Relaxed point defects in Hf3Ge2 (P4/mbm)

Each is one defect in a periodic cell, named by the atoms that it adds and removes. Nearby atoms may have rearranged, and its site needn't be the most stable one. Unless it was free, the lattice is the bulk crystal's, which may come from another functional.

Pb in place of one Hf atom (Ge24Hf35Pb), relaxed in r2SCAN:
60
Lattice="7.1151 7.1151 0 -7.1151 7.1151 0 0 0 11.1098" pbc="T T T"
Ge 0.971 2.767 0.002
Hf -3.553 3.56 0.001
Ge -0.93 4.517 0.001
Ge -4.347 6.15 0.001
Ge 2.604 6.183 0.001
Pb -7.111 7.117 0.002
Hf 0.004 7.117 0.001
Ge -2.596 8.052 0.001
Ge 4.355 8.084 0.002
Ge 0.939 9.717 0.001
Hf -3.553 10.675 0.001
Ge -0.963 11.468 0.002
Hf -1.23 2.389 1.839
Hf 4.733 5.883 1.839
Hf -4.725 8.352 1.839
Hf 1.238 11.846 1.839
Hf 1.204 4.783 1.87
Hf -2.33 5.918 1.87
Hf 2.339 8.317 1.87
Hf -1.195 9.452 1.87
Ge 0.933 2.614 3.694
Hf -3.553 3.56 3.678
Ge -0.927 4.483 3.71
Ge -4.499 6.189 3.694
Ge 2.638 6.186 3.71
Hf 0.004 7.117 3.72
Ge -2.63 8.049 3.71
Ge 4.507 8.046 3.694
Ge 0.936 9.751 3.71
Hf -3.553 10.675 3.678
Ge -0.925 11.621 3.694
Hf -7.111 7.117 3.794
Hf -1.202 2.348 5.556
Hf 1.215 4.758 5.556
Hf -2.355 5.907 5.556
Hf 4.773 5.911 5.556
Hf -4.765 8.324 5.556
Hf 2.364 8.328 5.556
Hf -1.207 9.477 5.556
Hf 1.211 11.887 5.556
Hf -7.111 7.117 7.318
Ge 0.933 2.614 7.419
Hf -3.553 3.56 7.435
Ge -0.927 4.483 7.403
Ge -4.499 6.189 7.419
Ge 2.638 6.186 7.403
Hf 0.004 7.117 7.394
Ge -2.63 8.049 7.403
Ge 4.507 8.046 7.419
Ge 0.936 9.752 7.403
Hf -3.553 10.675 7.434
Ge -0.925 11.621 7.419
Hf 1.204 4.783 9.243
Hf -2.331 5.918 9.243
Hf 2.339 8.317 9.243
Hf -1.195 9.452 9.243
Hf -1.23 2.389 9.274
Hf 4.733 5.883 9.274
Hf -4.725 8.352 9.274
Hf 1.238 11.846 9.274

Pb in place of one Ge atom (Ge23Hf36Pb), relaxed in r2SCAN:
60
Lattice="7.1151 7.1151 0 -7.1151 7.1151 0 0 0 11.1098" pbc="T T T"
Ge 0.936 2.626 0.001
Hf -3.555 3.57 0.002
Ge -0.93 4.492 0.001
Ge -4.492 6.179 0.002
Pb 2.619 6.175 0.002
Hf -7.1 7.117 0.002
Hf -0.068 7.145 0.002
Ge -2.641 8.029 0.001
Ge 4.552 8.108 0.002
Ge 0.939 9.742 0.001
Hf -3.526 10.603 0.002
Ge -0.928 11.61 0.001
Hf -1.198 2.358 1.878
Hf 1.148 4.703 1.923
Hf -2.346 5.904 1.854
Hf 4.849 5.922 1.901
Hf -4.766 8.325 1.854
Hf 2.365 8.405 1.901
Hf -1.205 9.466 1.852
Hf 1.211 11.882 1.857
Ge 0.938 2.611 3.727
Hf -3.558 3.564 3.733
Ge -0.945 4.493 3.727
Ge -4.484 6.186 3.702
Ge 2.631 6.187 3.686
Hf -7.107 7.113 3.733
Hf 0.001 7.118 3.707
Ge -2.624 8.047 3.699
Ge 4.497 8.053 3.718
Ge 0.924 9.752 3.726
Hf -3.552 10.672 3.707
Ge -0.919 11.595 3.726
Hf -1.202 2.354 5.557
Hf 1.22 4.776 5.556
Hf -2.355 5.922 5.557
Hf 4.763 5.909 5.556
Hf -4.749 8.316 5.557
Hf 2.354 8.318 5.556
Hf -1.219 9.452 5.556
Hf 1.221 11.892 5.556
Ge 0.938 2.611 7.386
Hf -3.558 3.564 7.38
Ge -0.945 4.493 7.386
Ge -4.484 6.186 7.41
Ge 2.632 6.187 7.427
Hf -7.107 7.113 7.38
Hf 0.001 7.118 7.405
Ge -2.624 8.047 7.414
Ge 4.497 8.052 7.394
Ge 0.924 9.752 7.386
Hf -3.552 10.672 7.405
Ge -0.919 11.596 7.387
Hf -1.198 2.358 9.234
Hf 1.149 4.704 9.19
Hf 4.849 5.922 9.213
Hf 2.366 8.405 9.212
Hf -2.347 5.904 9.259
Hf -4.766 8.324 9.259
Hf -1.205 9.466 9.26
Hf 1.211 11.882 9.256
